Relaxed structures: P63/mmc Sr(0001) on Fm-3m Ar(111)

3 cells of Sr(0001) on 4 of Ar(111), with [01-10] along [10-1]; the film is strained by −1.1% and −1.1% in the plane and +0.2% along its normal. The learned potential PET-MAD placed the film on the substrate, for up to three pairs of terminations. DFT then relaxed up to 6 Å on each side of the interface, with the rest of the substrate held and the rest of the film rigid, and the same atoms of each slab alone.

The interface (Ar28Sr12), relaxed in r2SCAN+rVV10:
40
Lattice="7.3206 0 0 -3.6603 6.3399 0 0 0 46.08" pbc="T T F"
Ar 1.796 3.157 6.524
Ar 5.456 3.157 6.524
Ar -0.034 6.327 6.524
Ar 3.626 6.327 6.524
Ar 1.788 1.038 9.613
Ar 5.448 1.038 9.613
Ar -0.043 4.208 9.613
Ar 3.618 4.208 9.613
Ar 0 2.113 12.753
Ar 3.66 2.113 12.753
Ar -1.83 5.283 12.753
Ar 1.83 5.283 12.753
Ar 0 0 15.741
Ar 3.66 0 15.741
Ar -1.83 3.17 15.741
Ar 1.83 3.17 15.741
Ar 1.83 1.057 18.73
Ar 5.49 1.057 18.73
Ar 0 4.227 18.73
Ar 3.66 4.227 18.73
Ar 0.067 2.131 21.829
Ar 3.734 2.192 21.79
Ar -1.766 5.324 21.833
Ar 1.9 5.308 21.843
Ar 3.72 0.096 24.737
Ar 0.053 0.071 24.905
Ar -1.722 3.25 24.921
Ar 1.929 3.232 24.903
Sr 3.726 0.064 29.122
Sr 0.066 2.175 29.13
Sr 3.728 4.291 29.132
Sr 1.286 0.056 32.563
Sr 4.941 2.167 32.565
Sr 1.278 4.283 32.566
Sr 3.713 0.058 36.095
Sr 0.053 2.171 36.095
Sr 3.713 4.284 36.095
Sr 1.276 0.061 39.556
Sr 4.937 2.174 39.556
Sr 1.276 4.287 39.556

The strained slab of P63/mmc Sr(0001) alone (Sr12), relaxed in r2SCAN+rVV10:
12
Lattice="7.3206 0 0 -3.6603 6.3399 0 0 0 24" pbc="T T F"
Sr 3.719 0.065 6.778
Sr 0.059 2.178 6.778
Sr 3.719 4.291 6.778
Sr 1.275 0.054 10.238
Sr 4.936 2.167 10.238
Sr 1.275 4.281 10.238
Sr 3.713 0.058 13.761
Sr 0.053 2.171 13.761
Sr 3.713 4.284 13.761
Sr 1.276 0.061 17.222
Sr 4.937 2.174 17.222
Sr 1.276 4.287 17.222
